Relaxed point defects in Cs4TaIn5Se12 (I-42m)

Each is one defect in a periodic cell, named by the atoms that it adds and removes. Nearby atoms may have rearranged, and its site needn't be the most stable one. Unless it was free, the lattice is the bulk crystal's, which may come from another functional.

Se in place of one Cs atom (Cs11In15Se37Ta3, charge +1), loosely relaxed in r2SCAN:
66
Lattice="4.4747 -4.4747 -10.0429 -4.4747 4.4747 -10.0429 17.8986 8.9493 0" pbc="T T T"
Se 16.57 7.886 -18.657
Se 5.664 3.278 -18.355
Se 12.058 5.853 -18.378
Cs 8.976 4.318 -17.229
In -0.071 0.333 -16.721
Se 7.53 1.197 -15.36
Se 1.427 -1.197 -15.312
Se 10.337 7.504 -15.195
Se 16.319 10.358 -14.99
Se 2.981 2.802 -14.909
Se 12.028 3.041 -14.926
Se 5.51 5.861 -14.884
Se 14.86 5.885 -14.943
In 8.851 -0.021 -13.414
In 0.075 0.055 -13.409
In 4.319 4.261 -13.281
In 13.445 4.473 -13.341
Cs 17.924 4.365 -13.108
Cs 8.948 4.603 -13.114
Cs 4.433 -0.005 -12.997
Cs 13.639 9.012 -12.713
Se 7.47 -1.557 -11.825
Se 1.434 1.614 -11.817
Se 7.49 7.592 -11.764
Se 10.395 10.292 -11.761
Se 9.971 1.491 -11.634
Se 6.003 2.933 -11.626
Se 20.855 5.975 -11.568
Se 16.859 7.492 -11.622
Se 14.82 3.094 -11.483
Se 12.085 5.855 -11.481
Se -2.961 3.584 -11.236
Se 3.007 5.339 -11.189
In 8.609 -0.072 -10.059
In 0.288 0.136 -10.055
Ta 13.451 4.471 -10.05
In 8.95 8.932 -10.061
Ta 4.414 -4.041 -9.999
Ta 4.586 3.978 -10.008
Se 12.072 3.083 -8.636
Se 5.871 5.457 -8.623
Se 14.828 5.845 -8.619
Se 5.587 -2.466 -8.475
Se 3.344 2.441 -8.469
Se 4.422 0.027 -8.385
Se 1.958 -1.043 -8.299
Se 6.948 1.102 -8.301
Se -1.226 1.278 -8.309
Se 10.33 7.528 -8.349
Cs -0.013 4.519 -7.221
Cs 13.42 9.05 -7.163
Cs 9.009 4.443 -6.955
Cs 17.878 4.457 -6.96
In 13.439 4.462 -6.77
In 4.571 4.114 -6.676
In 8.608 -0.077 -6.574
In 0.293 0.144 -6.569
In 8.966 8.928 -6.649
Se 12.055 5.897 -5.163
Se 6.053 3.067 -4.913
Se 16.841 7.591 -4.859
Se 1.462 1.71 -4.849
Cs 4.457 0.016 -3.601
In 13.423 4.464 -3.396
In 0.147 0.216 -3.232
Cs 8.727 4.445 -2.66

Se in place of one Cs atom (Cs11In15Se37Ta3, charge +3), loosely relaxed in r2SCAN:
66
Lattice="4.4747 -4.4747 -10.0429 -4.4747 4.4747 -10.0429 17.8986 8.9493 0" pbc="T T T"
Se 1.331 1.268 -18.661
Se 16.554 7.399 -18.548
Se 12.121 5.835 -18.424
Se 5.753 3.252 -18.185
Cs 9.075 4.583 -17.09
Cs 4.322 0.09 -16.932
In 17.913 8.885 -16.765
In 13.537 4.516 -16.704
Se 7.368 1.349 -15.223
Se 10.423 7.518 -15.22
Se 16.508 10.331 -15.184
Se 19.337 7.497 -15.118
Se 12.099 3.077 -14.967
Se 2.793 3.02 -14.883
Se 14.914 5.92 -14.918
In 4.222 4.631 -13.457
In 17.869 8.887 -13.465
In 9.058 8.926 -13.437
In 13.476 4.505 -13.335
Cs 13.392 8.87 -13.085
Cs 9.037 4.401 -13.001
Cs 17.867 4.434 -12.998
Cs -0.103 4.373 -12.944
Cs 4.352 -0.048 -12.705
Se 10.429 1.032 -12.166
Se 10.433 10.383 -11.795
Se 1.334 1.406 -11.74
Se 7.739 7.468 -11.735
Se 16.459 7.563 -11.681
Se 7.491 -1.501 -11.621
Se 5.648 3.294 -11.648
Se 2.967 6.122 -11.594
Se 12.059 5.854 -11.488
Se 14.836 3.141 -11.448
Se 20.971 5.624 -11.421
Se 14.835 11.855 -11.379
In 9.537 -0.577 -10.439
Ta 4.291 4.66 -10.188
In 17.477 9.351 -10.241
In 9.096 8.958 -10.063
Ta 13.435 4.501 -10.044
Ta 13.419 13.224 -9.972
Se 2.76 3.306 -8.912
Se 12.052 3.125 -8.614
Se 5.69 5.869 -8.64
Se 14.832 5.852 -8.612
Se 6.311 0.554 -8.295
Se 10.518 7.644 -8.332
Se 2.893 -0.108 -8.017
Se -1.064 1.298 -8.02
Cs 8.951 4.705 -7.171
Cs 17.939 4.399 -7.147
In 4.12 4.49 -6.985
Cs 13.564 8.865 -6.956
In 13.472 4.473 -6.754
In 8.433 -0.048 -6.702
Se 4.712 0.279 -6.667
In 0.648 0.184 -6.439
Se 5.409 2.767 -5.476
Se 9.852 1.565 -5.207
Se 12.089 5.874 -5.121
Se 17.041 7.465 -5.094
Se 1.525 1.632 -4.507
In 4.143 4.244 -3.545
In 0.108 -0.092 -3.176
Cs 9.31 4.567 -2.983

Se in place of one Cs atom (Cs11In15Se37Ta3, charge -1), relaxed in r2SCAN:
66
Lattice="4.4747 -4.4747 -10.0429 -4.4747 4.4747 -10.0429 17.8986 8.9493 0" pbc="T T T"
Se 16.407 7.293 -18.668
Se 1.178 1.2 -18.648
Se 12.068 5.833 -18.499
Se 5.969 3.03 -18.351
Cs 8.996 4.457 -17.152
In 17.713 8.752 -16.816
In 4.502 4.409 -16.711
Se 19.173 7.344 -15.274
Se 10.435 7.531 -15.289
Se 7.74 1.442 -15.218
Se 16.353 10.183 -15.207
Se 12.051 3.03 -15.049
Se 5.977 5.857 -15.005
Se 14.841 5.87 -15.049
Se 3.178 3.006 -14.929
In 17.846 8.788 -13.511
In 4.607 4.414 -13.373
In 13.436 4.457 -13.44
Cs 17.818 4.428 -13.182
Cs 9.024 4.427 -13.115
Cs 13.444 8.948 -13.122
Se 1.389 1.289 -11.934
Se 7.631 7.511 -11.858
Se 10.365 10.348 -11.872
Se 7.813 -1.373 -11.757
Se 16.436 7.449 -11.781
Se 10.546 1.468 -11.731
Se 14.816 3.061 -11.593
Se 3.209 5.827 -11.551
Se 12.084 5.826 -11.563
Se 14.652 12.097 -11.595
Se 6.009 3.127 -11.487
Se 20.629 5.681 -11.245
Cs 4.558 -0.062 -10.257
Ta 13.456 4.431 -10.152
In 8.999 8.923 -10.155
In 17.879 8.933 -10.181
Ta 4.642 4.552 -10.092
In 9.166 0.002 -10.044
Ta 13.228 13.25 -10.023
Se 12.103 3.048 -8.711
Se 3.277 3.17 -8.677
Se 14.844 5.796 -8.732
Se 5.998 5.923 -8.637
Se 1.428 -1.426 -8.52
Se -1.365 1.42 -8.48
Se 7.618 1.307 -8.382
Se 10.377 7.531 -8.44
Cs 9.019 4.392 -7.17
Cs 17.913 4.47 -7.21
Cs 13.514 8.845 -7.191
In 0.1 0.025 -6.861
In 13.471 4.427 -6.865
Cs -0.001 4.486 -6.774
In 4.648 4.472 -6.777
In 8.976 8.919 -6.761
Se 1.98 1.439 -5.723
Se 12.06 5.841 -5.26
Se 6.091 3.141 -5.138
Se 16.592 7.646 -5.057
Se 0.728 2.309 -3.925
Cs 4.513 -0.023 -3.456
In 13.472 4.444 -3.499
In 4.662 4.55 -3.394
In 17.58 9.065 -3.195
Cs 9.026 4.422 -3.081

Se in place of one Cs atom (Cs11In15Se37Ta3, charge -3), loosely relaxed in r2SCAN:
66
Lattice="4.4747 -4.4747 -10.0429 -4.4747 4.4747 -10.0429 17.8986 8.9493 0" pbc="T T T"
Ta 17.671 8.804 -19.849
Se 5.993 2.987 -18.538
Se 16.321 7.312 -18.467
Se 1.148 1.21 -18.397
Se 12.075 5.841 -18.322
Cs 9.022 4.243 -17.248
In 4.589 4.347 -16.839
In 13.503 4.482 -16.64
In 17.676 8.738 -16.643
Se 6.1 5.909 -15.263
Se 7.74 1.517 -15.053
Se 10.42 7.591 -15.136
Se 16.202 10.144 -15.094
Se 3.393 2.898 -15.01
Se 19.109 7.375 -15.013
Se 12.136 3.058 -14.884
Se 14.881 5.918 -14.89
In 4.824 4.465 -13.57
In 8.981 8.963 -13.375
In 9.24 0.243 -13.346
In 13.501 4.499 -13.268
In 17.586 8.751 -13.333
Cs 9.175 4.591 -13.241
Cs 13.383 9.035 -12.966
Cs 17.893 4.475 -12.948
Cs 4.49 0.121 -12.334
Se 7.823 -1.377 -11.892
Se 1.016 1.378 -11.845
Se 6.379 3.233 -11.802
Se 3.317 5.787 -11.849
Se 7.633 7.509 -11.703
Se 10.335 10.376 -11.682
Se 10.515 1.622 -11.549
Se 16.289 7.393 -11.534
Se 14.855 3.118 -11.397
Se 12.094 5.865 -11.425
Se 14.565 12.122 -11.395
Se 20.75 5.766 -11.124
Ta 4.683 4.332 -10.429
In 9.036 0.005 -10.078
Ta 13.453 4.486 -9.984
In 8.989 8.928 -9.991
In 17.762 8.949 -9.962
Se 3.317 2.619 -9.749
Se 12.113 3.091 -8.545
Se 14.787 5.882 -8.548
Se 7.516 1.206 -8.359
Se 5.56 5.451 -8.441
Se 10.381 7.536 -8.289
Se 16.365 10.353 -8.272
Se 1.314 -1.293 -8.248
Cs 8.828 4.372 -7.254
Cs 0.093 4.425 -7.054
Cs 17.852 4.563 -7.088
Se 2.891 2.095 -6.896
Cs 13.441 8.888 -6.944
In 13.434 4.492 -6.688
In 17.777 8.981 -6.557
In 4.374 4.103 -6.479
Se 11.994 5.86 -5.067
Se 6.318 3.343 -4.897
Se 16.312 7.452 -4.949
Se 1.202 1.527 -4.798
Cs 4.58 0.13 -4.023
In 17.579 9.051 -3.183
Cs 9.056 4.489 -2.932

Se in place of one Cs atom (Cs11In15Se37Ta3, charge +2, atomic moments summing to 0.6 μB), relaxed in r2SCAN:
66
Lattice="4.4747 -4.4747 -10.0429 -4.4747 4.4747 -10.0429 17.8986 8.9493 0" pbc="T T T"
Se 1.358 1.318 -18.591
Se 16.587 7.443 -18.646
Se 12.037 5.814 -18.398
Se 5.544 3.28 -18.142
Cs 8.895 4.588 -17.107
In 17.921 8.848 -16.768
In 13.452 4.468 -16.697
Se 7.489 1.498 -15.204
Se 19.378 7.429 -15.171
Se 10.37 7.51 -15.206
Se 16.458 10.149 -15.124
Se 12.018 3.053 -14.95
Se 14.877 5.862 -14.924
Se 2.88 2.846 -14.798
In 17.958 8.795 -13.452
In 4.278 4.501 -13.407
In 8.992 8.927 -13.437
Cs -0.034 4.38 -13.275
In 13.445 4.447 -13.337
Cs 17.928 4.376 -13.033
Cs 8.99 4.494 -13.036
Cs 13.486 8.88 -12.944
Cs 4.538 -0.004 -12.731
Se 7.656 -1.51 -11.87
Se 10.389 1.324 -11.835
Se 1.418 1.423 -11.816
Se 7.592 7.522 -11.767
Se 10.403 10.319 -11.77
Se 2.936 6.003 -11.593
Se 16.643 7.477 -11.598
Se 14.805 3.076 -11.462
Se 5.753 3.302 -11.549
Se 21.053 5.729 -11.45
Se 12.073 5.838 -11.483
Se -2.952 3.053 -11.406
In 9.37 -0.458 -10.368
In -0.197 0.364 -10.217
Ta 4.349 4.691 -10.141
In 8.989 8.936 -10.06
Ta 13.434 4.463 -10.047
Ta 13.489 13.321 -9.993
Se 2.948 3.333 -8.745
Se 5.731 6.052 -8.708
Se 12.014 3.126 -8.62
Se 14.836 5.805 -8.608
Se 6.146 0.554 -8.28
Se 10.399 7.585 -8.341
Se -1.095 1.251 -8.08
Se 2.717 -0.759 -7.958
Cs 8.872 4.597 -7.204
Cs 17.929 4.338 -7.075
Cs 13.492 8.854 -7.05
Se 4.291 0.62 -6.898
Cs -0.037 4.509 -6.896
In 4.373 4.63 -6.886
In 13.428 4.46 -6.755
In 8.195 -0.055 -6.633
In 0.578 0.08 -6.504
Se 5.82 3.146 -5.359
Se 9.756 1.507 -5.189
Se 12.041 5.874 -5.136
Se 16.988 7.465 -5.018
Se 1.548 1.628 -4.675
In 4.457 4.489 -3.551
In 0.173 -0.013 -3.216
Cs 9.07 4.516 -3.049

Se in place of one Cs atom (Cs11In15Se37Ta3, charge -2, atomic moments summing to 0.7 μB), loosely relaxed in r2SCAN:
66
Lattice="4.4747 -4.4747 -10.0429 -4.4747 4.4747 -10.0429 17.8986 8.9493 0" pbc="T T T"
Ta 17.79 8.875 -19.96
Se 16.431 7.412 -18.589
Se 1.192 1.33 -18.51
Se 5.975 3.007 -18.472
Se 12.078 5.845 -18.334
Cs 9.003 4.254 -17.208
In 4.55 4.358 -16.781
In 17.738 8.843 -16.72
In 13.477 4.468 -16.643
Se 6.053 5.901 -15.176
Se 10.413 7.576 -15.151
Se 16.205 10.168 -15.166
Se 19.129 7.436 -15.098
Se 7.711 1.472 -15.025
Se 3.347 2.885 -14.966
Se 12.114 3.034 -14.89
Se 14.862 5.91 -14.895
In 4.76 4.447 -13.511
In 17.615 8.796 -13.397
In 8.973 8.946 -13.386
In 9.194 0.162 -13.309
In 13.48 4.478 -13.281
Cs 9.123 4.533 -13.204
Cs 17.882 4.49 -12.978
Cs 13.399 8.995 -12.973
Cs 4.494 0.105 -12.407
Se 1.025 1.434 -11.888
Se 7.788 -1.446 -11.824
Se 3.233 5.722 -11.757
Se 6.296 3.188 -11.738
Se 7.637 7.493 -11.707
Se 10.335 10.368 -11.702
Se 16.349 7.43 -11.587
Se 10.465 1.569 -11.543
Se 14.847 3.112 -11.405
Se -3.153 3.165 -11.416
Se 12.073 5.837 -11.428
Se 20.831 5.79 -11.27
Ta 4.621 4.287 -10.358
In 8.999 -0.022 -10.034
Ta 13.44 4.467 -9.989
In 8.984 8.926 -10.003
In 17.782 8.998 -9.999
Se 3.255 2.542 -9.59
Se 12.092 3.059 -8.567
Se 5.572 5.468 -8.451
Se 14.764 5.868 -8.547
Se 1.338 -1.232 -8.267
Se 7.482 1.193 -8.321
Se 10.374 7.544 -8.295
Se 16.383 10.381 -8.281
Cs 8.843 4.357 -7.214
Cs 17.873 4.568 -7.13
Se 2.968 2.149 -7.013
Cs 0.083 4.454 -7.033
Cs 13.427 8.92 -6.967
In 13.405 4.447 -6.703
In -0.076 0.105 -6.569
In 4.431 4.155 -6.462
Se 11.996 5.846 -5.087
Se 6.289 3.289 -4.877
Se 16.402 7.526 -4.87
Se 1.103 1.566 -4.697
Cs 4.555 0.075 -3.903
In 17.713 8.954 -3.153
Cs 9.022 4.447 -2.893

Se in place of one Ta atom (Cs12In15Se37Ta2, charge -3), loosely relaxed in r2SCAN:
66
Lattice="4.4747 -4.4747 -10.0429 -4.4747 4.4747 -10.0429 17.8986 8.9493 0" pbc="T T T"
Se 5.85 3.041 -18.628
Se 12.035 5.873 -18.425
Se 16.478 7.52 -17.965
Se 1.633 1.637 -17.818
Cs 8.855 4.473 -17.253
In 13.463 4.51 -16.744
In 0.06 0.053 -16.501
Se 2.698 2.7 -15.697
Se 7.618 1.51 -15.314
Se 5.756 5.759 -15.226
Se 10.249 7.442 -15.249
Se 12.03 3.08 -15.021
Se 14.862 5.903 -14.968
Se 1.453 -1.418 -14.814
Se -1.408 1.441 -14.807
In 4.174 4.166 -13.631
In 13.437 4.489 -13.397
In 0.009 -0.006 -13.162
Cs 8.814 4.463 -13.154
Cs 4.435 0.093 -13.089
Cs 0.089 4.421 -13.077
Cs 18.203 4.628 -12.677
Cs 13.593 9.256 -12.665
Se 7.594 -1.355 -12
Se 10.401 1.463 -11.878
Se 7.498 7.504 -11.775
Se 10.273 10.266 -11.833
Se 5.806 3.141 -11.56
Se 3.139 5.799 -11.566
Se 3.327 -2.837 -11.491
Se 1.406 1.393 -11.461
Se 14.806 3.106 -11.54
Se -2.856 3.345 -11.468
Se 12.059 5.862 -11.54
Se 16.461 7.498 -11.524
In 8.944 -0.003 -10.252
Ta 13.413 4.464 -10.115
Ta 4.567 4.569 -10.117
In 8.917 8.918 -10.087
Se 13.067 13.09 -10.052
In 17.868 8.898 -9.841
Se 12 3.054 -8.758
Se 3.197 3.202 -8.655
Se 5.974 5.983 -8.701
Se 7.514 1.377 -8.583
Se 14.748 5.793 -8.609
Se 10.349 7.558 -8.385
Se 19.221 7.455 -8.172
Se 16.42 10.255 -8.179
Cs 4.331 0.111 -7.168
Cs 0.105 4.325 -7.175
Cs 8.942 4.383 -7.211
In 8.846 -0.103 -6.912
In 4.589 4.599 -6.882
In 13.327 4.378 -6.827
Cs 17.9 4.484 -6.785
Cs 13.444 8.946 -6.792
In 17.889 8.927 -6.498
Se 5.978 3.155 -5.274
Se 11.917 5.778 -5.207
Se 1.496 1.488 -4.972
Se 16.547 7.59 -4.699
In 4.542 4.55 -3.542
In 13.351 4.404 -3.448
In 0.162 0.169 -3.151
Cs 8.93 4.342 -3.111

Se in place of one Ta atom (Cs12In15Se37Ta2, charge -2, atomic moments summing to 0.6 μB), loosely relaxed in r2SCAN:
66
Lattice="4.4747 -4.4747 -10.0429 -4.4747 4.4747 -10.0429 17.8986 8.9493 0" pbc="T T T"
Se 5.875 3.078 -18.521
Se 12.051 5.89 -18.393
Se 16.571 7.596 -18.203
Se 1.688 1.689 -17.934
Cs 8.924 4.474 -17.212
In 13.458 4.514 -16.711
In 0.176 0.167 -16.624
Se 7.594 1.464 -15.296
Se 10.315 7.506 -15.208
Se 2.987 2.984 -15.133
Se 5.842 5.838 -15.092
Se 12.012 3.057 -15.006
Se 14.834 5.881 -14.905
Se 19.313 7.496 -14.935
Se 16.449 10.357 -14.935
In 4.388 4.384 -13.484
In 13.401 4.441 -13.361
In 17.87 8.916 -13.294
Cs 4.404 -0.009 -13.053
Cs 8.904 4.479 -13.14
Cs -0.032 4.398 -13.033
Cs 17.972 4.537 -12.896
Cs 13.495 9.02 -12.886
Se 7.581 -1.365 -11.901
Se 10.381 1.43 -11.846
Se 7.541 7.543 -11.762
Se 10.326 10.322 -11.768
Se 3.095 -3.033 -11.586
Se 1.381 1.381 -11.609
Se 5.858 3.133 -11.562
Se 3.13 5.854 -11.566
Se 16.457 7.497 -11.61
Se -3.099 3.128 -11.534
Se 14.765 3.06 -11.492
Se 12.016 5.808 -11.498
In 8.947 -0.001 -10.17
Ta 13.391 4.437 -10.068
Ta 4.542 4.544 -10.132
In 8.945 8.949 -10.057
Se 13.229 13.275 -10.036
In 17.874 8.903 -9.943
Se 12.008 3.061 -8.65
Se 3.168 3.171 -8.706
Se 5.925 5.927 -8.695
Se 14.756 5.805 -8.629
Se 7.558 1.398 -8.472
Se 19.253 7.492 -8.265
Se 10.36 7.581 -8.349
Se 16.466 10.281 -8.261
Cs 8.949 4.449 -7.167
Cs 4.369 0.031 -7.091
Cs 0.027 4.364 -7.093
In 4.539 4.536 -6.867
Cs 17.959 4.505 -6.912
Cs 13.471 8.996 -6.909
In 8.89 -0.068 -6.796
In 13.385 4.432 -6.78
In 17.877 8.903 -6.582
Se 5.935 3.118 -5.248
Se 11.979 5.842 -5.168
Se 1.424 1.411 -4.936
Se 16.466 7.501 -4.864
In 4.505 4.51 -3.502
In 13.411 4.469 -3.405
In 0.005 0.037 -3.251
Cs 8.951 4.428 -3.088

Se in place of one In atom (Cs12In14Se37Ta3, charge +2, atomic moments summing to 0.6 μB), loosely relaxed in r2SCAN:
66
Lattice="4.4747 -4.4747 -10.0429 -4.4747 4.4747 -10.0429 17.8986 8.9493 0" pbc="T T T"
Se 1.389 1.38 -18.99
Se 16.519 7.58 -18.991
Se 5.92 3.156 -18.225
Se 11.982 5.797 -18.229
In 0.009 0.004 -17.181
Cs 8.947 4.468 -16.841
In 13.369 4.443 -16.527
In 4.531 4.512 -16.526
Se 1.415 -1.409 -15.537
Se -1.405 1.417 -15.54
Se 7.59 1.475 -15.041
Se 10.301 7.474 -15.041
Se 3.025 3.015 -14.763
Se 14.87 5.944 -14.764
Se 12.032 3.102 -14.713
Se 5.868 5.847 -14.708
In 17.894 8.948 -13.874
In 9.054 0.108 -13.291
In 8.84 8.842 -13.289
Cs 4.686 0.037 -13.09
In 4.439 4.424 -13.141
In 13.455 4.531 -13.144
Cs 13.203 8.926 -13.102
Cs 8.944 4.469 -12.75
Se 16.537 7.593 -12.061
Se 1.342 1.35 -12.042
Se 3.101 -3.085 -11.798
Se -3.098 3.099 -11.803
Se 10.267 10.267 -11.651
Se 7.631 -1.311 -11.648
Se 10.418 1.468 -11.569
Se 7.484 7.475 -11.563
Se 5.815 3.048 -11.292
Se 14.847 3.148 -11.315
Se 3.052 5.803 -11.308
Se 12.082 5.903 -11.295
Se 17.898 8.94 -10.392
In 9.001 0.064 -9.899
Ta 4.457 4.458 -9.881
Ta 13.441 4.49 -9.886
In 8.904 8.889 -9.901
Se 1.336 -1.327 -8.758
Se -1.319 1.328 -8.779
Se 12.057 3.09 -8.494
Se 5.84 5.857 -8.488
Se 3.089 3.094 -8.433
Se 14.805 5.853 -8.433
Se 7.634 1.442 -8.166
Se 10.27 7.516 -8.165
Cs 4.601 0.018 -7.183
Cs 17.885 4.354 -7.176
Cs 0.019 4.604 -7.174
Cs 13.306 8.947 -7.199
In -0.001 0.003 -6.9
Cs 8.948 4.473 -6.819
In 13.4 4.435 -6.602
In 4.49 4.515 -6.602
Se 1.41 1.417 -5.224
Se 16.485 7.549 -5.221
Se 5.934 3.132 -5.007
Se 11.958 5.817 -5.004
In 0.002 0.008 -3.595
Cs 4.502 0.223 -3.059
Cs 13.397 8.729 -3.07
Cs 8.947 4.466 -2.717
Ta 0.004 0.007 -0.33

Cs in place of one Se atom (Cs13In15Se35Ta3, charge +1), loosely relaxed in r2SCAN:
66
Lattice="4.4747 -4.4747 -10.0429 -4.4747 4.4747 -10.0429 17.8986 8.9493 0" pbc="T T T"
Se 1.253 1.258 -18.607
Se 5.913 3.15 -18.579
Se 16.422 7.473 -18.461
Se 12.011 5.837 -18.367
Cs 8.966 4.491 -17.154
In 13.412 4.464 -16.679
In 17.821 8.874 -16.66
Se 7.509 1.351 -15.384
Se 10.308 7.486 -15.156
Se 3.132 3.139 -15.083
Se 5.956 5.963 -15.119
Se 1.421 -1.366 -15.002
Se -1.368 1.42 -15
Se 11.997 3.047 -14.939
Se 14.815 5.865 -14.894
In 4.557 4.569 -13.505
In 13.396 4.449 -13.302
In 0 -0.002 -13.225
Cs 8.993 4.562 -13.084
Cs 17.831 4.483 -12.879
Cs 13.43 8.886 -12.878
Cs 4.316 0.031 -12.77
Cs 0.026 4.315 -12.772
Se 7.572 -1.375 -11.996
Se 10.382 1.434 -11.925
Se 7.517 7.518 -11.734
Se 10.31 10.313 -11.719
Se 5.908 3.168 -11.648
Se 3.16 5.919 -11.648
Se 1.396 1.395 -11.489
Se 16.535 7.588 -11.48
Se 14.775 3.084 -11.438
Se 20.925 5.722 -11.408
Se 12.031 5.83 -11.439
Se 14.666 11.986 -11.412
In 8.981 0.035 -10.246
Ta 4.544 4.554 -10.225
Ta 13.415 4.47 -10.009
In 8.917 8.919 -10.03
Ta 13.278 13.283 -9.961
In 0.021 0.02 -9.772
Se 3.172 3.179 -8.793
Se 5.938 5.943 -8.812
Se 12.042 3.097 -8.589
Se 14.79 5.845 -8.57
Se 7.623 1.444 -8.537
Se 10.312 7.54 -8.325
Se 1.387 -1.34 -7.958
Se -1.331 1.386 -7.956
Cs 4.77 -0.148 -7.262
Cs -0.156 4.777 -7.263
Cs 8.962 4.496 -7.111
In 4.602 4.604 -6.981
Cs 17.846 4.339 -6.939
Cs 13.292 8.897 -6.938
In 9.029 0.083 -6.826
In 13.421 4.478 -6.71
In 17.324 8.367 -6.508
Cs 2.104 2.11 -5.47
Se 5.822 3.033 -5.344
Se 11.959 5.841 -5.111
Se 16.061 7.11 -4.741
In 4.549 4.55 -3.566
In 13.401 4.454 -3.366
In 17.828 8.889 -3.424
Cs 9.037 4.522 -3.042

Cs in place of one Se atom (Cs13In15Se35Ta3, charge +3), relaxed in r2SCAN:
66
Lattice="4.4747 -4.4747 -10.0429 -4.4747 4.4747 -10.0429 17.8986 8.9493 0" pbc="T T T"
Se 12.11 5.985 -18.497
Se 5.644 2.899 -18.433
Se 16.138 7.194 -18.331
Cs 8.827 4.516 -17.375
In 4.376 4.394 -16.725
In 16.874 7.921 -15.898
Se 10.485 7.659 -15.358
Se 7.732 1.595 -15.22
Se 12.159 3.207 -15.077
Se 5.86 5.88 -15.099
Se 14.954 6.004 -15.101
Se 19.192 7.428 -15.004
Se 16.39 10.233 -14.984
Se 3.026 3.042 -14.883
In 9.12 0.177 -13.479
In 4.507 4.525 -13.387
In 13.51 4.55 -13.407
In 0.107 0.083 -13.192
Cs 9.012 4.518 -13.169
Cs 17.771 4.553 -13.156
Cs 13.524 8.814 -13.146
Cs 4.492 0.055 -12.749
Cs 0.029 4.439 -12.703
Se 7.659 -1.308 -11.9
Se 7.733 7.744 -11.887
Se 10.574 10.569 -11.751
Se 10.436 1.498 -11.674
Se 1.531 1.489 -11.608
Se 14.852 3.125 -11.611
Se 12.083 5.89 -11.609
Se 5.957 3.226 -11.533
Se 3.198 5.964 -11.531
Se 16.61 7.636 -11.501
Se 20.66 5.43 -11.228
Se 14.381 11.712 -11.222
Ta 12.094 12.094 -10.585
Ta 13.484 4.524 -10.195
In 8.99 0.036 -10.098
Ta 4.597 4.614 -10.103
In 9.019 9.023 -10.07
In 0.156 0.122 -9.865
Cs 6.153 -2.716 -8.988
Se 14.898 5.938 -8.856
Se 12.139 3.185 -8.72
Se 6.006 6.029 -8.735
Se 3.26 3.266 -8.616
Se 10.458 7.64 -8.458
Se 7.357 1.169 -8.404
Se 1.63 -1.192 -8.176
Se -1.167 1.596 -8.185
Cs 8.98 4.359 -7.354
Cs 13.724 8.884 -7.259
Cs 17.841 4.765 -7.245
In 13.563 4.609 -6.966
In 4.673 4.693 -6.821
In 9.037 9.038 -6.813
Cs 4.394 0.348 -6.575
Cs 0.321 4.392 -6.611
In 0.101 0.078 -6.509
Se 12.135 6.014 -5.324
Se 6.07 3.288 -5.186
Se 16.457 7.493 -4.991
Se 1.349 1.346 -4.509
In 13.405 4.462 -3.707
In 17.727 8.775 -3.187
Cs 8.983 4.54 -3.128

Cs in place of one Se atom (Cs13In15Se35Ta3, charge -1), loosely relaxed in r2SCAN:
66
Lattice="4.4747 -4.4747 -10.0429 -4.4747 4.4747 -10.0429 17.8986 8.9493 0" pbc="T T T"
Se 1.257 1.262 -18.585
Se 5.965 3.179 -18.512
Se 16.423 7.478 -18.519
Se 11.998 5.83 -18.439
Cs 8.97 4.439 -17.181
In 17.811 8.862 -16.684
Se 10.35 7.516 -15.197
Se 11.814 2.869 -15.104
Se 3.108 3.116 -15.13
Se 5.946 5.955 -15.082
Se 7.32 1.312 -14.975
Se 14.702 5.757 -14.968
Se 19.271 7.528 -15.028
Se 16.479 10.315 -15.02
In 4.512 4.527 -13.477
In 13.226 4.283 -13.399
In 17.89 8.93 -13.249
Cs 8.872 4.433 -13.126
Cs 0.097 4.385 -12.857
Cs 17.761 4.445 -12.871
Cs 13.402 8.813 -12.871
Cs 4.399 0.099 -12.847
Se 7.563 7.561 -11.872
Se 10.367 1.414 -11.836
Se 7.493 -1.467 -11.714
Se 5.879 3.12 -11.679
Se 3.103 5.894 -11.679
Se 10.35 10.345 -11.727
Se 1.393 1.387 -11.541
Se 14.65 3.008 -11.488
Se 11.947 5.71 -11.494
Se 16.53 7.572 -11.494
Se 20.956 5.748 -11.433
Se 14.694 12.011 -11.432
In 8.989 0.029 -10.152
Ta 4.633 4.649 -10.237
In 8.902 8.902 -10.1
Ta 13.353 4.417 -10.024
Ta 13.302 13.306 -9.981
In 0.033 0.031 -9.81
Se 6.099 6.116 -9.135
Se 12 3.065 -8.551
Se 14.758 5.823 -8.627
Se 7.657 1.49 -8.483
Se 3.502 3.512 -8.453
Se 10.299 7.522 -8.392
Se 1.389 -1.345 -8.004
Se -1.349 1.387 -8.01
Cs 4.799 0.003 -7.328
Cs -0.008 4.795 -7.321
Cs 8.897 4.497 -7.135
Cs 17.83 4.32 -6.963
Cs 13.264 8.887 -6.959
In 9.043 0.1 -6.785
In 13.404 4.466 -6.746
In 8.835 8.84 -6.708
In 5.071 5.078 -6.576
In 17.362 8.415 -6.534
Cs 2.277 2.276 -5.486
Se 11.984 5.885 -5.148
Se 5.791 2.844 -4.944
Se 16.119 7.169 -4.744
In 0.006 0.009 -3.447
In 4.447 4.438 -3.375
In 13.455 4.508 -3.425
Cs 8.915 4.403 -3.084
